Relaxed structures from a DFT study of the B20 CoSi(001) / 7.8 C atoms per nm² / B20 CoSi(001) junction

They can include metastable forms and reference structures, such as a clean host or a free molecule. Learned potentials proposed many of the starting structures, and made any amorphous part.

The stack (C6Co85Si85), relaxed in r2SCAN under constraints:
176
Lattice="8.7648 0 0 0 8.7648 0 0 0 37" pbc="T T F"
Si 0.047 0.868 6.547
Si 4.429 0.868 6.547
Co 0.915 3.106 6.5
Co 5.297 3.106 6.5
Si 0.047 5.25 6.547
Si 4.429 5.25 6.547
Co 0.915 7.488 6.5
Co 5.297 7.488 6.5
Co 2.191 0.915 7.415
Co 6.574 0.915 7.415
Si 3.059 3.059 7.368
Si 7.441 3.059 7.368
Co 2.191 5.297 7.415
Co 6.574 5.297 7.415
Si 3.059 7.441 7.368
Si 7.441 7.441 7.368
Co 0 0 8.691
Co 4.382 0 8.691
Si 0.868 2.238 8.738
Si 5.25 2.238 8.738
Co 0 4.382 8.691
Co 4.382 4.382 8.691
Si 0.868 6.621 8.738
Si 5.25 6.621 8.738
Si 2.238 0.047 9.559
Si 6.621 0.047 9.559
Co 3.106 2.191 9.606
Co 7.488 2.191 9.606
Si 2.238 4.429 9.559
Si 6.621 4.429 9.559
Co 3.106 6.574 9.606
Co 7.488 6.574 9.606
Si 0.038 0.86 10.946
Si 4.433 0.868 10.934
Co 0.907 3.1 10.889
Co 5.294 3.099 10.899
Si 4.437 5.246 10.928
Si 0.044 5.251 10.93
Co 0.909 7.489 10.895
Co 5.308 7.485 10.883
Si 3.06 3.058 11.745
Si 3.053 7.439 11.74
Co 2.183 0.908 11.797
Co 6.571 0.916 11.8
Si 7.428 3.056 11.754
Co 2.189 5.302 11.762
Co 6.575 5.296 11.787
Si 7.443 7.445 11.766
Co 4.348 8.743 13.037
Si 0.851 2.224 13.123
Co 4.379 4.392 13.076
Co 8.747 4.383 13.063
Si 5.262 6.632 13.114
Co 8.754 8.751 13.111
Si 5.218 2.19 13.198
Si 0.887 6.61 13.168
Co 3.07 2.201 13.942
Si 2.223 4.417 13.855
Si 6.632 4.447 13.943
Si 2.263 0.063 13.971
Si 6.558 0.097 13.976
Co 7.475 2.198 13.993
Co 3.112 6.544 13.987
Co 7.507 6.566 13.991
Co 0.883 3.187 15.239
Co 5.348 7.487 15.247
Co 5.291 3.228 15.287
Si 4.519 5.343 15.337
Si 0.035 0.887 15.359
Si 0.065 5.278 15.438
Co 0.992 7.429 15.364
Si 3.187 2.91 16.034
Si 3.255 7.735 16.003
Si 7.468 3.162 16.133
Si 7.475 7.551 16.092
Co 2.121 0.889 16.22
Co 6.692 0.923 16.229
Co 6.647 5.284 16.228
C 1.952 4.098 16.698
Si 2.23 5.874 17.245
Co 4.432 6.32 17.414
Co 4.427 1.86 17.536
Si 5.278 8.452 17.492
Co 8.731 1.944 17.572
Si 5.185 4.036 17.577
Co 8.658 6.318 17.561
Si 0.83 8.434 17.612
C 1.229 3.6 17.843
C 2.635 1.608 17.964
Co 3.075 8.585 18.32
Si 6.564 1.891 18.354
Si 6.511 6.304 18.373
Co 7.414 8.44 18.445
C 1.672 2.471 18.62
Co 7.41 4.065 18.577
C 0.477 4.647 18.568
C 1.314 5.769 18.946
Co 5.208 0.57 19.724
Si 4.265 2.742 19.677
Co 5.102 4.934 19.672
Si 4.265 7.083 19.653
Co 0.814 0.528 19.755
Si 8.624 2.644 19.842
Si 8.707 7.121 19.77
Si 2.948 0.453 20.543
Si 2.921 4.848 20.474
Co 2.031 6.983 20.53
Si 7.309 0.499 20.596
Co 6.401 2.736 20.644
Co 2.033 2.767 20.591
Si 7.207 4.917 20.633
Co 6.422 7.123 20.613
Co 4.209 1.815 21.87
Co 8.64 1.802 21.921
Si 5.078 4.054 21.934
Co 4.231 6.198 21.863
Co 8.608 6.177 21.878
Si 0.747 8.398 21.928
Si 5.098 8.436 21.918
Si 0.734 4.059 21.954
Si 2.086 6.205 22.719
Si 2.098 1.835 22.759
Si 6.466 1.856 22.762
Co 2.959 3.98 22.797
Co 7.339 4.008 22.81
Si 6.456 6.25 22.768
Co 2.955 8.347 22.772
Co 7.352 8.373 22.805
Co 0.775 0.516 24.083
Co 5.145 0.524 24.072
Si 4.279 2.669 24.129
Si 8.67 2.672 24.132
Co 0.762 4.913 24.092
Co 5.142 4.909 24.082
Si 4.278 7.051 24.12
Si 8.667 7.056 24.136
Si 2.915 0.468 24.941
Si 7.292 0.478 24.948
Si 2.909 4.858 24.946
Co 2.049 2.712 24.99
Co 6.426 2.713 24.986
Si 7.286 4.862 24.953
Co 2.049 7.093 24.98
Co 6.423 7.099 24.99
Co 4.234 1.803 26.272
Co 8.616 1.803 26.272
Si 0.719 4.041 26.319
Si 5.101 4.041 26.319
Co 4.234 6.185 26.272
Co 8.616 6.185 26.272
Si 0.719 8.423 26.319
Si 5.101 8.423 26.319
Si 2.09 1.85 27.14
Si 6.472 1.85 27.14
Si 2.09 6.232 27.14
Si 6.472 6.232 27.14
Co 2.957 3.994 27.187
Co 7.34 3.994 27.187
Co 2.957 8.376 27.187
Co 7.34 8.376 27.187
Co 0.766 0.526 28.463
Co 5.148 0.526 28.463
Si 4.281 2.67 28.51
Si 8.663 2.67 28.51
Co 0.766 4.908 28.463
Co 5.148 4.908 28.463
Si 4.281 7.052 28.51
Si 8.663 7.052 28.51
Si 2.91 0.479 29.331
Si 7.292 0.479 29.331
Si 2.91 4.861 29.331
Si 7.292 4.861 29.331
Co 2.042 2.717 29.378
Co 6.425 2.717 29.378
Co 2.042 7.1 29.378
Co 6.425 7.1 29.378

The stack (C6Co84Si84), relaxed in r2SCAN under constraints:
174
Lattice="8.7648 0 0 0 8.7648 0 0 0 37" pbc="T T F"
Si 0.047 0.868 6.547
Si 4.429 0.868 6.547
Co 0.915 3.106 6.5
Co 5.297 3.106 6.5
Si 0.047 5.25 6.547
Si 4.429 5.25 6.547
Co 0.915 7.488 6.5
Co 5.297 7.488 6.5
Co 2.191 0.915 7.415
Co 6.574 0.915 7.415
Si 3.059 3.059 7.368
Si 7.441 3.059 7.368
Co 2.191 5.297 7.415
Co 6.574 5.297 7.415
Si 3.059 7.441 7.368
Si 7.441 7.441 7.368
Co 0 0 8.691
Co 4.382 0 8.691
Si 0.868 2.238 8.738
Si 5.25 2.238 8.738
Co 0 4.382 8.691
Co 4.382 4.382 8.691
Si 0.868 6.621 8.738
Si 5.25 6.621 8.738
Si 2.238 0.047 9.559
Si 6.621 0.047 9.559
Co 3.106 2.191 9.606
Co 7.488 2.191 9.606
Si 2.238 4.429 9.559
Si 6.621 4.429 9.559
Co 3.106 6.574 9.606
Co 7.488 6.574 9.606
Si 0.045 0.865 10.931
Si 4.429 0.868 10.929
Co 0.91 3.106 10.889
Co 5.288 3.108 10.893
Si 0.048 5.245 10.934
Si 4.425 5.244 10.94
Co 0.912 7.478 10.89
Co 5.294 7.483 10.886
Si 7.435 3.06 11.75
Si 3.055 7.433 11.742
Si 7.437 7.441 11.743
Co 2.183 0.909 11.776
Co 6.568 0.925 11.791
Si 3.051 3.057 11.764
Co 2.192 5.28 11.801
Co 6.57 5.294 11.795
Si 0.874 2.238 13.142
Si 5.241 2.257 13.142
Co 4.369 4.389 13.103
Co 8.742 4.375 13.069
Si 0.865 6.585 13.132
Si 5.248 6.615 13.121
Co 4.38 8.758 13.06
Co 8.756 8.755 13.066
Si 2.234 0.034 13.887
Si 6.617 0.061 13.92
Co 3.082 2.188 13.966
Co 7.487 2.198 13.991
Si 2.254 4.397 14.005
Si 6.626 4.444 13.966
Co 3.096 6.527 13.988
Co 7.479 6.588 13.977
Co 0.914 7.5 15.24
Si 0.077 0.928 15.349
Si 4.447 0.942 15.293
Co 0.888 3.198 15.32
Co 5.298 3.183 15.295
Co 5.304 7.538 15.265
Si 0.071 5.292 15.385
Si 4.422 5.293 15.389
Co 2.254 0.795 16.134
Si 3.067 7.432 16.069
Si 7.487 7.583 16.085
Co 6.622 0.949 16.175
Si 7.484 3.15 16.152
Co 6.598 5.343 16.187
C 1.18 3.523 17.147
Co 4.419 1.816 17.445
Si 5.007 4.045 17.511
Co 4.324 6.284 17.515
Co 8.75 6.304 17.519
Si 0.901 8.415 17.548
Si 5.307 8.421 17.542
C 2.625 1.59 17.755
C 0.505 4.525 17.994
C 1.671 2.573 18.072
Si 6.667 1.933 18.281
Co 7.305 4.112 18.257
Si 6.598 6.352 18.348
Co 3.067 8.542 18.35
Si 2.167 6.264 18.394
Co 7.532 8.492 18.363
C 0.242 3.935 19.283
C 1.062 2.714 19.373
Co 5.339 0.603 19.678
Co 0.976 0.747 19.742
Si 4.398 2.788 19.654
Co 5.353 4.984 19.656
Si 0.098 7.211 19.734
Si 4.477 7.156 19.718
Si 3.134 4.915 20.438
Si 3.131 0.586 20.539
Si 7.53 0.677 20.496
Co 6.527 2.816 20.542
Si 7.733 4.755 20.473
Co 2.225 7.183 20.536
Co 6.668 7.211 20.58
Co 2.321 2.806 20.748
Co 0.067 6.257 21.83
Co 4.448 6.265 21.832
Co 0.086 1.899 21.93
Co 4.465 1.864 21.899
Si 5.306 4.131 21.892
Si 0.943 8.533 21.904
Si 5.337 8.502 21.902
Si 0.968 4.115 21.969
Si 6.701 1.94 22.702
Co 7.569 4.072 22.742
Si 2.299 6.3 22.692
Si 6.699 6.308 22.701
Si 2.334 1.914 22.799
Co 3.205 4.089 22.818
Co 3.184 8.441 22.777
Co 7.576 8.453 22.772
Co 5.386 4.997 24.049
Co 0.99 0.592 24.078
Co 5.387 0.605 24.053
Si 0.121 2.755 24.109
Si 4.519 2.752 24.109
Co 0.982 5.004 24.078
Si 0.122 7.139 24.103
Si 4.512 7.128 24.09
Si 3.145 0.55 24.927
Si 7.517 0.56 24.921
Si 7.517 4.945 24.916
Si 3.135 4.952 24.93
Co 2.273 2.8 24.977
Co 6.657 2.802 24.966
Co 2.271 7.178 24.96
Co 6.649 7.18 24.962
Co 0.077 1.889 26.25
Co 4.46 1.889 26.25
Si 0.945 4.127 26.297
Si 5.327 4.127 26.297
Co 0.077 6.271 26.25
Co 4.46 6.271 26.25
Si 0.945 8.51 26.297
Si 5.327 8.51 26.297
Si 2.316 1.936 27.118
Si 6.698 1.936 27.118
Si 2.316 6.319 27.118
Si 6.698 6.319 27.118
Co 3.183 4.08 27.165
Co 7.565 4.08 27.165
Co 3.183 8.463 27.165
Co 7.565 8.463 27.165
Co 0.992 0.613 28.441
Co 5.374 0.613 28.441
Co 0.992 4.995 28.441
Co 5.374 4.995 28.441
Si 0.124 2.757 28.488
Si 4.507 2.757 28.488
Si 0.124 7.139 28.488
Si 4.507 7.139 28.488
Si 3.136 0.565 29.309
Si 7.518 0.565 29.309
Si 3.136 4.948 29.309
Si 7.518 4.948 29.309
Co 2.268 2.804 29.356
Co 6.651 2.804 29.356
Co 2.268 7.186 29.356
Co 6.651 7.186 29.356

The stack (C6Co83Si83), relaxed in r2SCAN under constraints:
172
Lattice="8.7648 0 0 0 8.7648 0 0 0 37" pbc="T T F"
Si 0.047 0.868 6.547
Si 4.429 0.868 6.547
Co 0.915 3.106 6.5
Co 5.297 3.106 6.5
Si 0.047 5.25 6.547
Si 4.429 5.25 6.547
Co 0.915 7.488 6.5
Co 5.297 7.488 6.5
Co 2.191 0.915 7.415
Co 6.574 0.915 7.415
Si 3.059 3.059 7.368
Si 7.441 3.059 7.368
Co 2.191 5.297 7.415
Co 6.574 5.297 7.415
Si 3.059 7.441 7.368
Si 7.441 7.441 7.368
Co 0 0 8.691
Co 4.382 0 8.691
Si 0.868 2.238 8.738
Si 5.25 2.238 8.738
Co 0 4.382 8.691
Co 4.382 4.382 8.691
Si 0.868 6.621 8.738
Si 5.25 6.621 8.738
Si 2.238 0.047 9.559
Si 6.621 0.047 9.559
Co 3.106 2.191 9.606
Co 7.488 2.191 9.606
Si 2.238 4.429 9.559
Si 6.621 4.429 9.559
Co 3.106 6.574 9.606
Co 7.488 6.574 9.606
Si 0.046 0.861 10.926
Si 4.432 0.866 10.932
Co 0.911 3.102 10.891
Co 5.291 3.105 10.897
Si 0.047 5.248 10.926
Si 4.43 5.246 10.937
Co 0.912 7.482 10.891
Co 5.294 7.482 10.897
Si 7.436 3.06 11.749
Si 3.06 7.44 11.748
Si 7.44 7.438 11.749
Co 2.193 0.911 11.78
Co 6.574 0.916 11.791
Si 3.061 3.061 11.751
Co 2.195 5.295 11.784
Co 6.571 5.292 11.797
Co 4.383 0 13.08
Co 8.757 0.001 13.076
Si 0.853 2.224 13.1
Si 5.257 2.246 13.139
Co 4.38 4.386 13.101
Co 8.75 4.389 13.068
Si 0.863 6.611 13.12
Si 5.251 6.613 13.136
Si 2.242 0.047 13.912
Si 6.621 0.049 13.93
Si 2.238 4.437 13.925
Co 3.105 2.171 13.988
Co 7.471 2.191 13.996
Si 6.624 4.425 13.959
Co 3.093 6.56 13.999
Co 7.488 6.572 13.991
Co 0.94 3.099 15.175
Si 4.452 0.915 15.345
Co 5.314 3.154 15.331
Co 5.303 7.536 15.286
Co 0.939 7.55 15.252
Si 0.066 0.935 15.367
Si 0.057 5.212 15.355
Si 4.42 5.283 15.395
Si 3.046 3.146 16.109
Si 3.082 7.508 16.119
Si 7.497 7.549 16.085
Co 6.616 0.931 16.212
Si 7.579 3.11 16.196
Co 6.643 5.272 16.211
Co 2.229 0.949 16.258
Co 2.199 5.25 16.254
Co 4.351 1.943 17.54
Co 0.084 6.267 17.462
Co 4.405 6.314 17.514
Si 0.899 8.401 17.513
Si 5.231 4.078 17.603
Si 5.328 8.427 17.583
C 1.284 4.744 17.922
C 2.544 1.769 18.005
Si 6.912 1.898 18.32
Si 6.697 6.273 18.303
Co 7.714 4.045 18.377
Co 7.589 8.422 18.353
Co 3.036 8.629 18.416
C 0.858 3.611 18.541
Si 2.319 6.227 18.48
C 1.546 2.403 18.88
Co 5.423 0.638 19.624
Co 5.446 4.992 19.637
Si 0.128 7.02 19.635
Si 4.607 2.78 19.677
Si 4.47 7.154 19.711
C 1.969 0.357 19.873
C 1.292 1.57 20.01
Si 7.58 0.629 20.42
Co 6.727 2.814 20.499
Si 7.613 4.893 20.477
Co 6.676 7.203 20.527
Co 2.237 7.413 20.454
Co 0.267 1.885 21.672
Co 0.19 6.219 21.725
Co 4.561 1.954 21.772
Si 5.329 4.159 21.79
Co 4.523 6.299 21.779
Si 5.343 8.572 21.782
Si 1.098 4.081 21.86
Si 1.067 8.517 21.947
Si 2.432 1.973 22.522
Si 2.413 6.282 22.528
Si 6.811 1.961 22.62
Si 6.779 6.333 22.628
Co 3.246 4.098 22.736
Co 7.676 4.081 22.68
Co 3.277 8.49 22.727
Co 7.678 8.484 22.656
Co 5.472 0.646 23.948
Co 1.086 0.667 23.991
Si 0.232 2.789 23.998
Si 4.603 2.783 23.996
Co 1.083 5.038 23.981
Co 5.461 5.026 23.956
Si 0.215 7.163 24.007
Si 4.592 7.167 23.998
Si 3.226 0.607 24.825
Si 7.608 0.595 24.819
Si 3.222 4.982 24.833
Si 7.607 4.974 24.821
Co 2.355 2.832 24.881
Co 6.745 2.832 24.868
Co 2.348 7.215 24.867
Co 6.743 7.217 24.858
Co 0.168 1.925 26.151
Co 4.55 1.925 26.151
Si 1.036 4.163 26.198
Si 5.418 4.163 26.198
Co 0.168 6.307 26.151
Co 4.55 6.307 26.151
Si 1.036 8.546 26.198
Si 5.418 8.546 26.198
Si 2.406 1.972 27.018
Si 6.789 1.972 27.018
Si 2.406 6.354 27.018
Si 6.789 6.354 27.018
Co 3.274 4.116 27.066
Co 7.656 4.116 27.066
Co 3.274 8.498 27.066
Co 7.656 8.498 27.066
Co 1.083 0.648 28.342
Co 5.465 0.648 28.342
Co 1.083 5.031 28.342
Co 5.465 5.031 28.342
Si 0.215 2.792 28.389
Si 4.598 2.792 28.389
Si 0.215 7.175 28.389
Si 4.598 7.175 28.389
Si 3.227 0.601 29.21
Si 7.609 0.601 29.21
Si 3.227 4.984 29.21
Si 7.609 4.984 29.21
Co 2.359 2.84 29.257
Co 6.742 2.84 29.257
Co 2.359 7.222 29.257
Co 6.742 7.222 29.257

The stack (C6Co85Si85, net moment 0.2 μB), relaxed in r2SCAN under constraints:
176
Lattice="8.7648 0 0 0 8.7648 0 0 0 37" pbc="T T F"
Si 0.047 0.868 6.547
Si 4.429 0.868 6.547
Co 0.915 3.106 6.5
Co 5.297 3.106 6.5
Si 0.047 5.25 6.547
Si 4.429 5.25 6.547
Co 0.915 7.488 6.5
Co 5.297 7.488 6.5
Co 2.191 0.915 7.415
Co 6.574 0.915 7.415
Si 3.059 3.059 7.368
Si 7.441 3.059 7.368
Co 2.191 5.297 7.415
Co 6.574 5.297 7.415
Si 3.059 7.441 7.368
Si 7.441 7.441 7.368
Co 0 0 8.691
Co 4.382 0 8.691
Si 0.868 2.238 8.738
Si 5.25 2.238 8.738
Co 0 4.382 8.691
Co 4.382 4.382 8.691
Si 0.868 6.621 8.738
Si 5.25 6.621 8.738
Si 2.238 0.047 9.559
Si 6.621 0.047 9.559
Co 3.106 2.191 9.606
Co 7.488 2.191 9.606
Si 2.238 4.429 9.559
Si 6.621 4.429 9.559
Co 3.106 6.574 9.606
Co 7.488 6.574 9.606
Si 0.046 0.867 10.942
Si 4.43 0.87 10.947
Co 0.911 3.109 10.892
Co 5.29 3.111 10.898
Si 0.049 5.256 10.942
Co 0.912 7.489 10.895
Co 5.292 7.488 10.9
Si 4.43 5.254 10.952
Co 2.191 0.91 11.79
Co 6.576 0.922 11.796
Si 3.06 3.064 11.757
Si 7.438 3.068 11.757
Co 2.194 5.304 11.796
Co 6.572 5.304 11.803
Si 3.059 7.443 11.764
Si 7.44 7.447 11.76
Co 4.386 -0.001 13.09
Co 8.763 0.003 13.089
Si 0.852 2.226 13.11
Si 5.26 2.248 13.137
Co 4.379 4.393 13.109
Co 8.752 4.396 13.077
Si 0.866 6.621 13.141
Si 5.25 6.617 13.152
Si 2.24 0.038 13.93
Si 6.626 0.059 13.94
Si 2.236 4.427 13.925
Co 3.099 2.164 13.974
Co 7.482 2.192 13.999
Si 6.625 4.444 13.96
Co 3.087 6.547 14.033
Co 7.488 6.592 14
Co 0.937 3.116 15.192
Si 4.473 0.909 15.335
Co 5.313 3.151 15.299
Co 0.945 7.542 15.292
Co 5.317 7.546 15.306
Si 0.079 0.944 15.407
Si 0.056 5.258 15.371
Si 4.41 5.281 15.409
Si 3.104 3.091 16.077
Si 7.506 7.593 16.109
Co 2.239 0.944 16.241
Co 6.648 0.965 16.25
Si 7.551 3.153 16.154
Co 6.607 5.336 16.181
Si 3.091 7.515 16.155
Co 2.213 5.163 16.331
Co 4.497 1.929 17.528
Co 0.045 6.364 17.53
Si 5.238 4.073 17.599
Co 4.383 6.3 17.553
Si 5.338 8.418 17.598
Si 0.95 8.473 17.656
C 0.502 4.654 17.933
C 2.694 1.77 17.984
C 1.75 4.149 18.108
Co 7.524 4.221 18.264
Si 6.861 1.882 18.375
Si 6.594 6.329 18.354
Co 7.556 8.42 18.432
Co 3.137 8.665 18.376
Si 2.243 6.064 18.488
C 1.851 2.766 18.671
C 0.716 2.325 19.46
C 8.17 2.924 19.469
Co 5.387 0.552 19.734
Si 4.468 2.702 19.738
Co 5.363 4.875 19.716
Si 0.134 7.05 19.762
Si 4.471 7.078 19.756
Co 0.985 0.479 19.876
Si 3.15 0.424 20.615
Si 7.534 0.425 20.625
Si 7.539 4.726 20.557
Si 3.163 4.775 20.604
Co 2.271 6.989 20.597
Co 6.637 7.054 20.637
Co 6.651 2.627 20.688
Co 2.249 2.681 20.666
Co 0.076 6.053 21.835
Co 4.465 1.746 21.921
Co 4.476 6.136 21.912
Co 0.094 1.727 21.998
Si 0.964 3.953 21.998
Si 5.341 3.985 21.973
Si 0.958 8.321 22
Si 5.339 8.372 21.965
Si 2.325 1.764 22.821
Si 6.708 1.772 22.815
Co 7.581 3.92 22.835
Si 2.317 6.134 22.765
Si 6.706 6.15 22.774
Co 3.191 8.286 22.834
Co 7.582 8.277 22.848
Co 3.206 3.908 22.857
Co 1.006 0.432 24.139
Co 5.386 0.448 24.129
Co 1.001 4.839 24.127
Co 5.391 4.836 24.125
Si 0.141 2.595 24.181
Si 4.525 2.594 24.175
Si 0.138 6.967 24.168
Si 4.525 6.976 24.162
Si 3.152 0.394 24.986
Si 7.529 0.395 24.989
Co 2.287 2.639 25.044
Co 6.669 2.639 25.041
Si 3.148 4.787 24.986
Si 7.529 4.785 24.984
Co 2.286 7.016 25.029
Co 6.665 7.016 25.036
Co 0.091 1.72 26.326
Co 4.473 1.72 26.326
Co 0.091 6.102 26.326
Co 4.473 6.102 26.326
Si 0.958 3.958 26.373
Si 5.341 3.958 26.373
Si 0.958 8.341 26.373
Si 5.341 8.341 26.373
Si 2.329 1.767 27.194
Si 6.711 1.767 27.194
Co 3.197 3.911 27.241
Co 7.579 3.911 27.241
Si 2.329 6.149 27.194
Si 6.711 6.149 27.194
Co 3.197 8.293 27.241
Co 7.579 8.293 27.241
Co 1.005 0.443 28.517
Co 5.388 0.443 28.517
Co 1.005 4.826 28.517
Co 5.388 4.826 28.517
Si 0.138 2.587 28.564
Si 4.52 2.587 28.564
Si 0.138 6.97 28.564
Si 4.52 6.97 28.564
Si 3.15 0.396 29.385
Si 7.532 0.396 29.385
Co 2.282 2.634 29.432
Co 6.664 2.634 29.432
Si 3.15 4.779 29.385
Si 7.532 4.779 29.385
Co 2.282 7.017 29.432
Co 6.664 7.017 29.432

The stack (C6Co86Si86, net moment 0.1 μB), relaxed in r2SCAN under constraints:
178
Lattice="8.7648 0 0 0 8.7648 0 0 0 37" pbc="T T F"
Si 0.047 0.868 6.547
Si 4.429 0.868 6.547
Co 0.915 3.106 6.5
Co 5.297 3.106 6.5
Si 0.047 5.25 6.547
Si 4.429 5.25 6.547
Co 0.915 7.488 6.5
Co 5.297 7.488 6.5
Co 2.191 0.915 7.415
Co 6.574 0.915 7.415
Si 3.059 3.059 7.368
Si 7.441 3.059 7.368
Co 2.191 5.297 7.415
Co 6.574 5.297 7.415
Si 3.059 7.441 7.368
Si 7.441 7.441 7.368
Co 0 0 8.691
Co 4.382 0 8.691
Si 0.868 2.238 8.738
Si 5.25 2.238 8.738
Co 0 4.382 8.691
Co 4.382 4.382 8.691
Si 0.868 6.621 8.738
Si 5.25 6.621 8.738
Si 2.238 0.047 9.559
Si 6.621 0.047 9.559
Co 3.106 2.191 9.606
Co 7.488 2.191 9.606
Si 2.238 4.429 9.559
Si 6.621 4.429 9.559
Co 3.106 6.574 9.606
Co 7.488 6.574 9.606
Si 0.045 0.869 10.943
Si 4.432 0.871 10.945
Co 0.907 3.109 10.895
Co 5.293 3.109 10.898
Si 0.045 5.254 10.944
Si 4.43 5.253 10.947
Co 0.909 7.491 10.895
Co 5.294 7.49 10.897
Co 2.189 0.915 11.793
Co 6.575 0.92 11.804
Si 3.058 3.065 11.754
Si 7.44 3.066 11.76
Co 2.191 5.3 11.794
Co 6.573 5.301 11.803
Si 3.06 7.447 11.755
Si 7.439 7.447 11.759
Co 4.388 0.005 13.092
Co 8.762 0.002 13.093
Si 0.856 2.232 13.123
Si 5.254 2.244 13.134
Co 4.377 4.388 13.099
Co 8.758 4.393 13.093
Si 0.863 6.619 13.131
Si 5.249 6.619 13.14
Si 2.236 0.032 13.923
Si 2.231 4.438 13.927
Si 6.627 0.046 13.95
Co 3.087 2.175 13.98
Co 7.485 2.195 14.009
Si 6.621 4.44 13.954
Co 3.095 6.569 13.992
Co 7.478 6.581 14.001
Si 4.47 0.901 15.322
Co 0.931 3.143 15.278
Co 5.313 3.148 15.294
Co 0.935 7.517 15.303
Co 5.315 7.522 15.315
Si 0.041 0.887 15.372
Si 0.044 5.293 15.358
Si 4.421 5.292 15.392
Si 3.122 3.138 16.062
Si 3.116 7.505 16.134
Co 2.212 0.876 16.218
Co 6.628 0.893 16.23
Si 7.488 3.148 16.16
Co 2.237 5.269 16.231
Co 6.593 5.312 16.211
Si 7.508 7.513 16.17
Co 4.463 1.858 17.456
Si 0.88 3.961 17.475
Co 0.02 1.83 17.587
Si 5.223 4.045 17.62
Co 0.111 6.187 17.55
Co 4.408 6.236 17.569
Si 0.915 8.349 17.585
Si 5.329 8.371 17.587
C 2.648 1.693 17.852
Si 6.656 1.834 18.344
Co 7.457 4.101 18.349
Si 2.335 6.211 18.441
Si 6.676 6.224 18.373
Co 3.159 8.623 18.394
C 1.755 2.602 18.46
Co 7.553 8.43 18.477
C 8.305 1.402 19.588
Co 5.432 3.115 19.73
Si 0.081 5.369 19.737
Si 4.53 0.956 19.843
Si 4.472 5.307 19.764
Co 5.378 7.482 19.757
Co 1.025 7.576 19.814
C 1.835 2.832 19.852
C 0.516 0.595 20.205
C 0.966 3.838 20.39
Si 7.698 3.084 20.464
Si 3.223 7.521 20.617
Si 7.558 7.467 20.641
Co 6.67 0.94 20.685
Si 3.443 3.013 20.714
Co 6.729 5.326 20.67
Co 2.278 0.985 20.807
Co 2.26 5.404 20.754
Co 0.209 0.003 21.998
Co 4.569 0.018 22.002
Co 4.568 4.43 21.988
Si 5.427 6.637 22.035
Si 5.496 2.271 22.075
Co 0.239 4.347 22.07
Si 1.042 6.657 22.129
Si 1.082 2.21 22.277
Si 2.468 0.046 22.929
Si 6.808 0.064 22.865
Co 3.321 2.24 22.938
Co 7.683 2.215 22.921
Si 6.809 4.447 22.861
Si 2.459 4.455 22.935
Co 3.307 6.601 22.933
Co 7.666 6.584 22.922
Co 5.496 3.14 24.219
Co 1.097 7.523 24.242
Co 5.488 7.516 24.208
Si 0.216 0.893 24.302
Si 4.631 0.897 24.267
Co 1.113 3.145 24.294
Si 0.23 5.29 24.296
Si 4.629 5.285 24.269
Co 2.395 0.943 25.131
Co 6.767 0.935 25.133
Si 3.268 3.087 25.104
Si 7.625 3.088 25.09
Co 2.393 5.329 25.144
Co 6.761 5.324 25.136
Si 3.258 7.468 25.092
Si 7.622 7.465 25.085
Co 0.193 0.025 26.432
Co 4.575 0.025 26.432
Co 0.193 4.408 26.432
Co 4.575 4.408 26.432
Si 1.06 2.264 26.479
Si 5.443 2.264 26.479
Si 1.06 6.646 26.479
Si 5.443 6.646 26.479
Si 2.431 0.073 27.3
Si 6.814 0.073 27.3
Co 3.299 2.217 27.347
Co 7.681 2.217 27.347
Si 2.431 4.455 27.3
Si 6.814 4.455 27.3
Co 3.299 6.599 27.347
Co 7.681 6.599 27.347
Co 1.108 3.131 28.623
Co 5.49 3.131 28.623
Co 1.108 7.514 28.623
Co 5.49 7.514 28.623
Si 0.24 0.893 28.67
Si 4.622 0.893 28.67
Si 0.24 5.275 28.67
Si 4.622 5.275 28.67
Co 2.384 0.94 29.538
Co 6.766 0.94 29.538
Si 3.252 3.084 29.491
Si 7.634 3.084 29.491
Co 2.384 5.322 29.538
Co 6.766 5.322 29.538
Si 3.252 7.467 29.491
Si 7.634 7.467 29.491
